Relaxed surfaces of TaTiNO3 (P212121)

Miller indices refer to the conventional cell with roughly a = 9.6 Å, b = 5.0 Å, c = 4.9 Å. A slab's termination, or an adsorbate's site, needn't be the most stable one. Unless it was free, the lattice is the bulk crystal's, which may come from another functional.

A (211) slab (16 N, 48 O, 16 Ta and 16 Ti atoms), relaxed in r2SCAN with the first 38 atoms held:
96
Lattice="7.0334 0 0 -0.1901 11.8651 0 0 0 25.8784" pbc="T T F"
N 4.157 11.574 10.845
N 0.881 5.518 11.011
O 4.366 7.597 11.227
Ta 2.485 0.449 11.296
Ti 5.987 6.316 11.347
Ta 4.094 9.541 11.446
Ti 6.274 0.267 11.506
Ti 0.755 3.579 11.523
Ta 2.743 6.17 11.584
O 6.139 2.184 11.721
Ta 4.556 3.404 11.723
Ti 0.861 9.402 11.673
O 2.634 4.176 12.07
O 6.016 10.102 12.08
O 2.524 10.512 12.349
O 6.125 4.556 12.381
O 1.761 7.681 12.39
O 3.467 1.669 12.499
O 0.861 0.533 12.765
O 6.122 7.092 13.114
O 3.507 6.036 13.427
O 5.332 0.085 13.451
N 4.219 9.135 13.456
N 1.008 3.119 13.569
N 0.735 9.491 13.676
N 4.492 3.435 13.843
O 0.945 5.514 14.059
Ta 5.906 10.231 14.128
Ti 2.566 4.233 14.179
Ta 0.672 7.457 14.278
Ti 2.662 10.049 14.338
Ti 4.366 1.496 14.355
Ta 6.355 4.087 14.416
Ti 4.473 7.319 14.505
O 2.718 0.101 14.553
Ta 1.134 1.321 14.555
O 6.245 2.093 14.902
O 2.594 8.019 14.912
O 5.676 11.304 7.633
N 4.222 1.708 7.689
N 0.589 1.712 7.801
O 5.314 4.324 7.798
O 3.161 10.01 7.84
N 0.978 7.254 7.997
N 4.453 7.495 8.053
O 0.461 9.728 8.295
Ta 5.911 2.539 8.4
O 2.377 4.27 8.36
Ti 2.618 8.374 8.491
Ti 2.767 2.259 8.576
Ta 0.248 11.74 8.625
Ti 4.4 5.685 8.709
Ta 6.308 8.248 8.739
Ti 4.187 11.267 8.697
Ta 1.042 5.502 8.985
O 2.528 0.348 9.174
O 6.154 6.244 9.316
O 6.12 0.891 9.635
O 2.675 6.508 9.594
O 5.075 9.651 9.614
O -0.058 3.744 9.677
O 4.16 2.717 9.965
O 2.467 9.112 10.312
O -0.128 8.129 10.628
N 0.585 11.216 10.639
O 1.681 2.156 10.719
N 4.468 5.208 10.778
O 6.192 8.416 15.247
O 2.667 2.483 15.273
O 5.375 5.579 15.316
O -0.165 11.478 15.348
O 4.353 10.394 15.619
O 2.822 4.943 15.952
N 4.482 1.076 16.309
O 0.136 3.99 16.287
N 0.884 6.931 16.299
O 1.74 9.965 16.339
N 4.34 7.442 16.535
N 1.051 1.282 16.756
Ti 6 2.04 16.937
Ta 2.505 8.201 17.096
Ti 0.497 11.204 17.058
Ti 1.418 5.063 17.155
Ta 4.473 5.597 17.164
Ta 2.815 1.982 17.268
Ti 6.574 7.824 17.29
O 4.76 3.418 17.416
Ta 4.437 11.102 17.4
O 6.156 9.978 17.512
O 6.093 0.462 18.071
O 2.073 3.544 18.102
O 6.059 6.116 18.085
O 2.837 6.203 18.103
O 3.533 9.543 18.11
O 3.143 0.384 18.286
O 0.973 8.303 18.347

A (101) slab (12 N, 36 O, 12 Ta and 12 Ti atoms), relaxed in r2SCAN with the first 24 atoms held:
72
Lattice="5.0401 0 0 0 10.7431 0 0 0 27.07" pbc="T T F"
Ti 0.137 2.613 11.836
O 1.896 3.703 11.814
Ti 2.383 7.988 11.829
O 4.41 4.372 12.069
O 1.25 0.894 12.348
N 1.384 6.317 12.328
N 3.656 1.316 12.518
O 3.79 6.701 12.572
O 0.624 8.606 12.728
Ta 2.771 4.98 13.041
Ta 4.789 10.347 13.05
O 3.151 9.203 13.123
O 0.631 2.66 13.947
Ta 2.269 1.517 14.02
Ta 0.251 6.884 14.029
O 3.144 3.257 14.342
O 1.27 5.162 14.498
N 1.136 10.547 14.552
O 3.77 0.226 14.722
N 3.905 5.546 14.742
O 1.89 7.491 15.001
Ti 4.903 3.876 15.241
Ti 2.657 9.251 15.234
O 4.416 8.16 15.256
O 1.042 0.84 7.445
O 3.863 6.438 7.395
O 1.339 6.02 7.673
O 1.16 3.49 7.914
N 3.71 3.422 8.035
N 1.173 8.738 7.965
O 3.626 8.917 7.989
Ti 4.797 5.051 8.109
Ti 2.173 10.252 8.097
Ta 5.015 1.993 8.536
Ta 2.493 7.23 8.468
O 3.8 0.438 8.86
Ta 2.335 3.733 9.458
Ta 4.88 9.132 9.474
O 3.303 5.45 9.681
O 0.684 4.97 9.852
O 1.657 10.204 9.962
N 1.199 2.093 10.097
O 1.091 7.613 10.202
O 3.784 2.489 10.333
N 3.656 7.774 10.287
Ti 2.774 0.883 10.833
Ti 4.904 6.226 10.937
O 4.305 10.262 11.039
O 1.785 1.601 16.031
Ti 2.384 5.638 16.133
Ti 0.254 0.237 16.237
O 1.264 9.374 16.737
N 1.136 4.089 16.783
O 3.611 4.25 16.868
N 3.719 9.77 16.973
O 4.177 1.659 17.108
O 3.204 6.893 17.218
O 0.783 6.413 17.389
Ta 2.36 2.731 17.596
Ta 4.855 8.13 17.612
O 1.28 0.682 18.21
Ta 2.495 9.87 18.534
Ta 5.013 4.633 18.602
Ti 4.693 1.611 18.973
Ti 2.277 6.813 18.961
N 1.19 8.441 19.035
O 1.105 2.946 19.081
N 3.693 3.125 19.105
O 3.68 8.373 19.156
O 3.859 5.843 19.397
O 3.563 0.28 19.625
O 1.343 5.425 19.675

A (211) slab (16 N, 48 O, 16 Ta and 16 Ti atoms), relaxed in r2SCAN with the first 40 atoms held:
96
Lattice="7.0334 0 0 -0.1901 11.8651 0 0 0 25.9139" pbc="T T F"
O 0.755 9.68 10.914
Ta 5.906 2.532 10.983
Ti 2.376 8.399 11.034
Ta 0.482 11.624 11.133
Ti 2.662 2.35 11.193
Ti 4.176 5.663 11.21
Ta 6.165 8.253 11.271
O 2.528 4.267 11.408
Ta 0.944 5.488 11.41
Ti 4.283 11.485 11.36
O 2.594 0.32 11.767
O 6.055 6.26 11.757
O 6.136 0.73 12.036
O 2.513 6.639 12.068
O 5.183 9.765 12.077
O 6.888 3.752 12.186
O 4.283 2.616 12.452
O 2.51 9.175 12.8
O 1.72 2.168 13.138
O -0.105 8.119 13.114
N 0.607 11.218 13.143
N 4.43 5.202 13.256
N 4.157 11.574 13.363
N 0.881 5.518 13.53
O 4.366 7.597 13.746
Ta 2.485 0.449 13.815
Ti 5.987 6.316 13.866
Ti 6.274 0.267 14.024
Ti 0.755 3.579 14.042
Ta 4.094 9.541 13.965
Ta 2.743 6.17 14.103
O 6.139 2.184 14.24
Ta 4.556 3.404 14.242
Ti 0.861 9.402 14.191
O 2.634 4.176 14.589
O 6.016 10.102 14.598
O 6.125 4.556 14.9
O 1.761 7.681 14.909
O 2.524 10.512 14.868
O 3.467 1.669 15.018
N 0.607 3.531 7.431
O 1.575 6.274 7.422
N 3.989 3.754 7.469
O 3.46 0.342 7.572
O 6.666 0.372 7.564
N 0.888 9.58 7.688
N 4.462 9.61 7.752
O 5.749 6.365 8.011
Ta 2.307 4.602 8.104
Ti 6.185 10.496 8.208
Ta 4.065 1.958 8.337
Ti 6.232 4.4 8.29
Ti 0.809 7.718 8.395
Ta 2.608 10.402 8.39
Ti 0.643 1.666 8.485
Ta 4.491 7.712 8.647
O 5.942 2.478 8.869
O 2.581 8.309 8.86
O 2.419 2.698 9.103
O 6.165 8.596 9.217
O 1.399 11.772 9.216
O 3.289 5.779 9.33
O 0.581 4.76 9.583
O 5.873 11.191 9.972
O 3.235 10.235 10.238
N 4.21 1.448 10.279
O 5.114 4.255 10.304
N 0.875 7.274 10.382
N 0.664 1.791 10.475
N 4.342 7.644 10.616
O 0.941 0.593 15.225
O 6.184 7.081 15.555
N 0.815 3.068 15.938
O 3.586 6.09 15.909
N 4.268 9.074 15.92
O 5.374 0.179 15.954
N 0.727 9.513 16.153
N 4.641 3.304 16.416
Ti 4.104 1.415 16.735
Ta 0.858 7.61 16.814
Ta 5.938 10.292 16.771
O 0.989 5.591 16.869
Ti 4.838 7.114 16.914
Ta 6.438 4.043 16.969
Ti 2.725 4.319 17.025
Ti 2.94 9.931 16.951
O 2.727 0.095 17.092
Ta 1.062 1.373 17.06
O 2.621 2.382 17.69
O 5.576 5.702 17.702
O 2.444 8.165 17.69
O 6.275 8.304 17.738
O -0.092 11.649 17.724
O 4.404 10.359 18.011
O 6.812 2.584 18.124
O 3.051 4.953 18.472

A (100) slab (8 N, 24 O, 8 Ta and 8 Ti atoms), relaxed in r2SCAN:
48
Lattice="4.9057 0 0 0 5.0401 0 0 0 34.7725" pbc="T T F"
O 2.902 0.559 7.594
O 0.119 3.642 8.124
Ta 3.762 4.904 8.935
Ti 1.105 2.727 9.338
N 0.045 1.176 9.936
O 2.455 1.336 10.073
N 2.532 3.789 10.139
O 0.099 3.72 10.656
Ti 1.295 0.155 11.263
Ta 3.689 2.3 11.268
O 0.711 1.843 12.241
O 3.122 0.625 12.278
O 3.112 3.163 12.905
O 0.668 4.412 12.982
Ta 1.234 2.778 13.921
Ti 3.714 4.93 13.945
O 2.452 1.271 14.747
N 4.889 1.391 14.795
N 2.508 3.897 15.19
O 0.039 3.788 15.257
Ta 1.255 0.244 16.063
Ti 3.689 2.388 16.056
O 4.217 0.621 17.018
O 1.836 1.892 17.044
O 4.288 3.148 17.729
O 1.764 4.419 17.754
Ti 1.236 2.652 18.717
Ta 3.708 4.796 18.71
O 2.492 1.252 19.515
N 0.055 1.143 19.583
N 2.436 3.649 19.978
O 4.905 3.769 20.026
Ti 1.262 0.11 20.827
Ta 3.687 2.262 20.851
O 3.12 0.628 21.791
O 0.659 1.877 21.868
O 3.164 3.197 22.532
O 0.669 4.415 22.494
Ta 1.236 2.74 23.504
Ti 3.748 4.885 23.509
O 2.552 1.32 24.116
N 0.08 1.252 24.633
O 0.002 3.704 24.7
N 2.498 3.864 24.836
Ti 3.557 2.313 25.434
Ta 1.31 0.136 25.837
O 2.572 1.398 26.648
O 0.45 4.481 27.178

A (111) slab (16 N, 48 O, 16 Ta and 16 Ti atoms), relaxed in r2SCAN with the first 37 atoms held:
96
Lattice="7.0334 0 0 3.4217 10.1837 0 0 0 28.3648" pbc="T T F"
O 1.72 2.228 11.675
O 8.794 8.016 11.843
Ti 7.788 3.835 12.151
Ta 4.556 3.722 12.392
O 2.634 4.561 12.511
N 4.219 9.709 12.463
N 7.768 10.112 12.576
O 6.139 2.55 12.729
O 6.125 5.011 12.704
O 6.122 7.652 12.702
Ta 2.485 0.765 12.803
Ti 6.274 0.648 13.055
O 3.507 6.724 13.296
O 3.467 2.271 13.62
Ta 7.705 8.326 13.719
O 7.978 6.398 14.049
Ti 4.473 8.256 13.975
O 0.861 1.254 14.191
N 8.042 3.962 14.244
O 9.627 9.042 14.171
O 6.136 9.51 14.316
N 4.492 4.342 14.42
Ti 2.566 5.201 14.521
Ta 6.355 5.127 14.788
O 5.332 1.015 14.975
O 5.373 6.803 15.143
Ti 4.366 2.621 15.45
Ta 1.134 2.509 15.691
O 6.245 3.347 15.81
N 7.831 8.495 15.762
N 4.347 8.898 15.875
O 2.718 1.336 16.029
O 2.704 3.798 16.003
O 2.7 6.438 16.001
Ta 9.518 9.735 16.103
Ti 6.274 9.618 16.355
O 7.119 5.511 16.596
O 7.524 7.979 7.295
N 8.378 5.51 7.458
N 4.269 6.495 7.642
Ti 9.294 7.004 7.775
Ta 5.991 7.585 8.24
O 5.254 3.428 8.361
O 5.016 9.11 8.556
Ti 4.345 5.007 8.841
N 4.236 0.795 9.143
N 0.653 1.24 9.203
O 2.507 3.548 9.155
Ta 8.068 4.788 9.219
O 6.161 5.762 9.173
O 9.442 8.833 9.37
Ta 5.872 1.979 9.491
O 2.519 6.158 9.475
Ti 2.657 1.711 9.758
O 6.882 7.906 10.006
Ta 3.961 9.568 10.218
O 6.911 3.493 10.379
Ti 7.877 9.523 10.533
O 4.351 7.604 10.737
O 2.565 0.052 10.86
O 4.244 2.514 10.925
N 4.46 5.178 10.932
O 6.102 0.554 11.026
N 7.948 5.555 11.146
Ti 5.979 6.448 11.176
Ta 2.761 6.386 11.486
O 7.086 1.07 16.944
Ta 4.247 7.2 16.953
Ti 8.029 7.091 17.148
O 4.524 0.094 17.474
O 6.185 7.868 17.502
N 4.521 2.749 17.571
O 9.715 8.321 17.587
O 4.658 5.249 17.731
N 1.053 3.125 17.753
Ti 6.202 3.804 17.831
Ta 2.924 3.818 18.214
O 5.316 10.026 18.269
O 1.944 5.616 18.501
Ti 0.825 1.418 18.677
Ta 4.66 1.198 18.98
N 4.355 7.379 19.004
N 7.929 7.868 19.11
O 2.718 2.128 19.261
O 6.223 2.435 19.305
O 6.316 0.12 19.416
O 6.607 4.945 19.368
Ta 6.025 8.721 19.549
Ti 4.933 5.728 19.727
Ti 3.055 8.464 19.875
O 3.709 4.427 19.976
Ta 8.017 6.33 20.083
O 7.154 10.149 20.195
O 6.233 6.892 20.8
O 4.572 9.113 20.76
O 2.458 7.054 21.05
